Relaxed structures: Pm-3m YbPd(110) on Cmcm FeAl6(111)

3 cells of YbPd(110) on 1 of FeAl6(111), with [1-10] along [1-10]; the film is strained by +3.7% and −4.3% in the plane and +0.7% along its normal. The learned potential PET-MAD placed the film on the substrate, for up to three pairs of terminations. DFT then relaxed up to 6 Å on each side of the interface, with the rest of the substrate held and the rest of the film rigid, and the same atoms of each slab alone.

The interface (36 Al, 6 Fe, 15 Pd and 15 Yb atoms), relaxed in r2SCAN+rVV10:
72
Lattice="4.8765 0 0 0.6899 9.9193 0 0 0 38.4" pbc="T T F"
Al 1.333 6.612 7.351
Al 4.812 9.162 7.351
Al 4.716 2.34 7.548
Al 2.386 3.994 7.631
Al 2.27 1.241 7.701
Fe 2.303 8.796 7.966
Al 3.679 6.941 8.465
Al 4.841 4.702 8.756
Al 0.548 0.469 9.528
Fe 1.191 2.861 9.625
Al 3.642 9.232 9.819
Al 1.275 7.646 9.923
Al 3.6 2.459 10.133
Al 2.405 5.072 10.117
Al 4.05 6.861 11.441
Al 0.371 4.29 11.513
Al 1.618 1.732 11.799
Al 4.105 0.157 11.891
Fe 1.548 6.49 12.084
Al 2.364 8.899 12.209
Al 2.856 4.615 12.748
Al 4.09 2.433 13.16
Al 5.28 8.058 13.716
Fe 0.531 0.543 13.851
Al 0.453 5.315 14.131
Al 2.838 6.883 14.059
Al 1.71 2.753 14.369
Al 2.905 0.168 14.484
Al 4.532 1.952 15.739
Al 3.326 4.533 15.844
Al 1.555 9.23 16.035
Al 4.064 7.654 16.143
Fe 0.85 4.133 16.267
Al 1.6 6.481 16.541
Al 2.077 2.231 17.025
Al 3.424 0.118 17.404
Fe 5.349 8.142 18.037
Al 4.519 2.957 18.168
Al 4.525 5.774 18.191
Al 2.042 4.375 18.499
Al 0.918 0.437 18.607
Al 2.833 7.943 18.575
Pd 1.279 2.497 20.114
Pd 1.776 6.191 20.064
Yb 3.592 0.864 20.606
Pd 1.861 9.044 20.719
Yb 4.004 4.223 20.891
Yb 4.359 7.441 21.007
Yb 1.309 0.914 23.13
Yb 1.583 4.192 23.17
Pd 3.857 2.498 23.261
Yb 1.851 7.503 23.286
Pd 4.376 9.244 23.252
Pd 4.137 5.799 23.375
Yb 3.83 0.881 25.721
Pd 1.506 2.534 25.721
Yb 4.06 4.187 25.721
Pd 1.736 5.84 25.721
Yb 4.29 7.494 25.721
Pd 1.966 9.147 25.721
Yb 1.386 0.881 28.199
Yb 1.616 4.188 28.199
Yb 1.846 7.494 28.199
Pd 3.938 2.536 28.392
Pd 4.168 5.842 28.392
Pd 4.398 9.149 28.392
Pd 1.487 2.538 30.528
Pd 1.717 5.845 30.528
Pd 1.947 9.151 30.528
Yb 3.816 0.885 30.933
Yb 4.046 4.192 30.933
Yb 4.276 7.498 30.933

The slab of Cmcm FeAl6(111) alone (36 Al and 6 Fe atoms), relaxed in r2SCAN+rVV10:
42
Lattice="4.8765 0 0 0.6899 9.9193 0 0 0 25.6" pbc="T T F"
Al 1.333 6.612 7.195
Al 4.812 9.162 7.194
Al 4.716 2.34 7.392
Al 2.27 1.241 7.545
Al 2.386 3.994 7.475
Fe 2.303 8.796 7.81
Al 3.679 6.941 8.309
Al 4.841 4.702 8.6
Al 0.548 0.469 9.372
Fe 1.191 2.861 9.469
Al 3.642 9.232 9.663
Al 1.275 7.646 9.767
Al 3.6 2.459 9.977
Al 2.405 5.072 9.962
Al 4.05 6.861 11.285
Al 0.371 4.29 11.357
Al 1.618 1.732 11.643
Al 4.105 0.157 11.735
Fe 1.548 6.49 11.928
Al 2.364 8.899 12.053
Al 2.856 4.615 12.592
Al 4.09 2.433 13.004
Al 5.289 8.059 13.559
Fe 0.536 0.559 13.68
Al 2.858 6.864 13.882
Al 0.451 5.301 13.967
Al 2.913 0.189 14.329
Al 1.711 2.736 14.273
Al 4.517 1.979 15.654
Al 3.321 4.555 15.697
Al 4.007 7.767 15.936
Al 1.498 9.327 15.865
Fe 0.839 4.163 16.124
Al 1.544 6.556 16.27
Al 2.064 2.323 17.048
Al 3.313 0.143 17.342
Fe 5.343 8.156 17.796
Al 4.567 5.806 17.976
Al 4.529 3.017 18.17
Al 2.16 4.681 18.257
Al 2.831 7.849 18.425
Al 0.777 0.411 18.483

The strained slab of Pm-3m YbPd(110) alone (15 Pd and 15 Yb atoms), relaxed in r2SCAN+rVV10:
30
Lattice="4.8765 0 0 0.6899 9.9193 0 0 0 24" pbc="T T F"
Yb 3.824 0.906 6.951
Yb 4.054 4.213 6.951
Yb 4.284 7.519 6.951
Pd 1.5 2.559 7.247
Pd 1.73 5.865 7.247
Pd 1.96 9.172 7.247
Pd 3.941 2.558 9.42
Pd 4.171 5.865 9.42
Pd 4.401 9.171 9.42
Yb 1.388 0.905 9.558
Yb 1.618 4.212 9.558
Yb 1.848 7.518 9.558
Yb 3.83 0.904 12
Pd 1.507 2.558 12
Yb 4.06 4.211 12
Pd 1.737 5.864 12
Yb 4.29 7.517 12
Pd 1.967 9.171 12
Yb 1.386 0.905 14.478
Yb 1.616 4.212 14.478
Yb 1.846 7.518 14.478
Pd 3.939 2.56 14.671
Pd 4.169 5.866 14.671
Pd 4.399 9.173 14.671
Pd 1.487 2.562 16.807
Pd 1.717 5.868 16.807
Pd 1.947 9.175 16.807
Yb 3.816 0.909 17.212
Yb 4.046 4.215 17.212
Yb 4.276 7.522 17.212
